Relaxed structures from a DFT study of N at the Σ13 (510)[001] symmetric tilt grain boundary in bcc Mo

They can include metastable forms and reference structures, such as a clean host or a free molecule. Learned potentials proposed many of the starting structures, and made any amorphous part.

A bicrystal and its third vector (Mo126N), relaxed in r2SCAN:
127
Lattice="4.7262 8.0329 -0.0088 -4.7262 8.0329 -0.01 0.0033 -0.0309 26.5008" pbc="T T T"
Mo -3.151 6.822 0.005
Mo 0 6.823 0.011
Mo 3.151 6.822 0.006
Mo -3.151 9.973 -0.011
Mo 0 9.974 -0.002
Mo 3.152 9.973 -0.001
Mo 0.001 3.778 1.271
Mo -1.573 11.812 1.27
Mo 1.575 11.812 1.27
Mo 0.001 0.577 1.607
Mo -1.574 8.611 1.607
Mo 1.576 8.611 1.607
Mo -1.574 5.629 2.209
Mo 1.576 5.629 2.2
Mo 0.001 13.662 2.2
Mo -3.149 10.492 2.968
Mo 0.001 10.491 2.978
Mo 3.152 10.492 2.978
Mo -3.15 7.411 3.469
Mo 0.001 7.411 3.46
Mo 3.152 7.411 3.47
Mo 0.002 4.348 4.178
Mo -1.574 12.38 4.177
Mo 1.577 12.38 4.177
Mo 0.001 1.228 4.743
Mo -1.575 9.261 4.742
Mo 1.578 9.261 4.742
Mo -1.574 6.186 5.344
Mo 1.577 6.186 5.335
Mo 0.001 14.218 5.338
Mo -1.574 3.088 6.003
Mo 1.576 3.088 5.994
Mo 0.001 11.121 5.994
Mo -3.149 8.036 6.594
Mo 0.002 8.032 6.596
Mo 3.152 8.036 6.604
Mo 0.001 4.947 7.212
Mo -1.575 12.985 7.213
Mo 1.577 12.985 7.213
Mo 0.001 1.85 7.865
Mo -1.576 9.885 7.86
Mo 1.578 9.885 7.86
Mo -1.576 6.81 8.472
Mo 1.579 6.81 8.463
Mo 0.002 14.838 8.464
Mo -1.574 3.692 9.04
Mo 1.577 3.692 9.032
Mo 0.001 11.727 9.025
Mo -3.152 8.654 9.737
Mo 0.002 8.654 9.72
Mo 3.155 8.654 9.747
Mo 0.001 5.576 10.228
Mo -3.149 5.579 10.252
Mo 3.151 5.579 10.253
Mo 0.001 2.416 10.996
Mo -1.579 10.462 10.97
Mo 1.58 10.462 10.97
Mo -1.572 7.46 11.618
Mo 1.577 7.46 11.61
Mo 0.002 15.486 11.616
Mo -1.568 4.259 11.973
Mo 1.568 4.259 11.964
Mo -0.001 12.31 11.954
Mo 0.003 9.3 12.896
Mo 0.004 6.045 13.219
Mo -3.137 6.099 13.25
Mo -3.184 9.281 13.195
Mo 3.193 9.281 13.203
Mo 3.145 6.1 13.251
Mo -1.587 4.205 14.523
Mo 1.603 4.205 14.513
Mo 0.009 12.306 14.513
Mo -1.542 7.452 14.886
Mo 1.553 7.452 14.877
N 0.006 8.966 14.925
Mo 0.006 15.459 14.871
Mo 0.008 2.369 15.468
Mo -1.524 10.37 15.479
Mo 1.539 10.369 15.479
Mo -3.145 5.517 16.245
Mo 0.007 5.505 16.241
Mo 3.159 5.517 16.246
Mo -3.15 8.594 16.748
Mo 3.163 8.594 16.758
Mo 0.006 8.546 16.957
Mo 1.583 3.626 17.444
Mo -1.57 3.625 17.453
Mo 0.006 11.652 17.467
Mo 1.591 6.727 18.045
Mo 0.006 14.774 18.021
Mo -1.578 6.727 18.054
Mo 0.007 1.792 18.619
Mo -1.578 9.826 18.651
Mo 1.591 9.826 18.651
Mo 0.007 4.882 19.284
Mo -1.566 12.916 19.276
Mo 1.579 12.916 19.276
Mo -3.147 7.966 19.887
Mo 0.006 7.959 19.944
Mo 3.16 7.966 19.897
Mo -1.565 3.025 20.508
Mo 1.578 3.025 20.499
Mo 0.007 11.059 20.507
Mo -1.569 6.116 21.174
Mo 1.582 6.116 21.165
Mo 0.007 14.152 21.158
Mo 0.006 1.165 21.752
Mo -1.571 9.195 21.76
Mo 1.584 9.195 21.76
Mo 0.007 4.279 22.319
Mo -1.569 12.317 22.321
Mo 1.582 12.317 22.321
Mo -3.146 7.348 23.047
Mo 3.159 7.348 23.048
Mo 0.006 7.343 23.053
Mo -3.145 10.43 23.51
Mo 0.007 10.429 23.52
Mo 3.158 10.43 23.52
Mo -1.57 5.566 24.312
Mo 1.583 5.566 24.303
Mo 0.006 13.597 24.298
Mo 0.007 0.513 24.891
Mo -1.569 8.547 24.895
Mo 1.583 8.547 24.895
Mo 0.006 3.714 25.226
Mo -1.569 11.748 25.23
Mo 1.582 11.748 25.23
